Relaxed point defects in SiO2 (C2/c)

Each is one defect in a periodic cell, named by the atoms that it adds and removes. Nearby atoms may have rearranged, and its site needn't be the most stable one. Unless it was free, the lattice is the bulk crystal's, which may come from another functional.

One interstitial Na atom (NaO64Si32, charge +1), relaxed in r2SCAN:
97
Lattice="7.0928 -6.1984 6.2064 7.0928 6.1984 6.2064 -7.2037 -6.1984 6.2053" pbc="T T T"
O 0.507 -1.478 2.858
Si 2.043 -1.988 2.959
O 3.109 1.465 3.341
O -1.869 -2.44 3.366
Si -0.808 -1.236 3.731
O 2.665 -1.373 4.311
O -0.56 -1.255 5.302
O 5.695 1.484 5.749
Si 6.194 4.837 5.739
O -5.19 -4.715 5.751
Si -3.643 -4.237 5.842
Si 2.935 -1.433 5.902
O 2.212 -4.796 5.995
Si 3.755 -4.332 6.071
O 3.272 2.465 6.102
O 3.865 -2.725 6.228
O 0.023 -6.24 6.326
O 6.819 -3.538 6.302
Si 6.887 -1.919 6.365
O 3.675 -0.1 6.372
O -0.105 -3.617 6.463
Si 0.012 -2.007 6.607
Si 4.332 1.331 6.599
O 1.567 -1.604 6.742
Si 0.803 -4.924 6.779
O -2.976 -4.903 7.146
O 7.804 1.401 7.318
O 4.433 -4.974 7.419
O 6.189 -1.336 7.707
O -4.403 -7.657 7.843
O -0.883 -1.495 7.842
O 7.996 -4.971 8.157
O 4.636 1.605 8.159
O 1.133 -5.025 8.362
Na 3.971 -7.08 8.551
Si -2.707 -4.908 8.74
Si 1.594 -8.292 8.944
O 0.07 -7.843 8.881
Si 8.129 1.383 8.888
Si 4.774 -4.707 8.998
Si -1.851 -2.04 9.011
O 3.904 -1.407 9.038
O -1.74 -3.655 9.104
Si 5.472 -1.783 9.078
O -2.004 -6.281 9.167
O 8.805 -0.027 9.219
O 5.632 -3.395 9.254
O 8.553 -2.673 9.259
O 1.648 -0.071 9.317
O 9.151 2.591 9.257
O -2.222 -8.943 9.387
O 5.564 -6.04 9.501
Si 8.656 -4.285 9.451
O 1.639 -2.672 9.465
Si 1.758 -4.271 9.641
Si 9.517 -1.407 9.573
Si 5.233 2.111 9.563
Si -1.32 -7.625 9.684
O 6.762 1.62 9.729
O 3.338 -4.676 9.752
Si 2.486 -1.334 9.815
O 2.38 -7.497 10.143
O -1.361 -1.363 10.381
O 6.149 -1.111 10.37
O 4.307 1.525 10.747
O 7.881 -4.787 10.779
O 0.934 -4.734 10.943
O 11.558 1.349 10.924
O 9.805 -1.397 11.163
O -1.046 -7.518 11.267
O 2.721 -1.26 11.412
Si 2.63 -7.517 11.779
Si 6.37 -1.334 11.959
O 3.518 -8.818 12.138
O 5.556 -4.684 12.074
Si 7.121 -4.286 12.116
O 3.421 -6.202 12.236
Si 0.014 -4.204 12.16
O 7.263 -2.671 12.202
O 0.001 -2.584 12.267
O 13.985 0.019 12.356
O 1.222 -7.627 12.542
Si 10.345 -2.137 12.457
O 3.247 -3.576 12.561
Si 3.405 -1.965 12.692
O 4.967 -1.563 12.72
Si 0.515 -11.066 12.778
Si 4.146 -4.9 12.839
O 11.873 -1.598 12.768
O 7.782 -4.987 13.412
O 9.437 -1.709 13.748
O 4.36 -5.056 14.44
O 3.698 -7.813 14.967
Si 7.983 -4.965 15.016
O 8.889 -3.667 15.392
Si 5.024 -4.358 15.739
O 6.582 -4.776 15.783
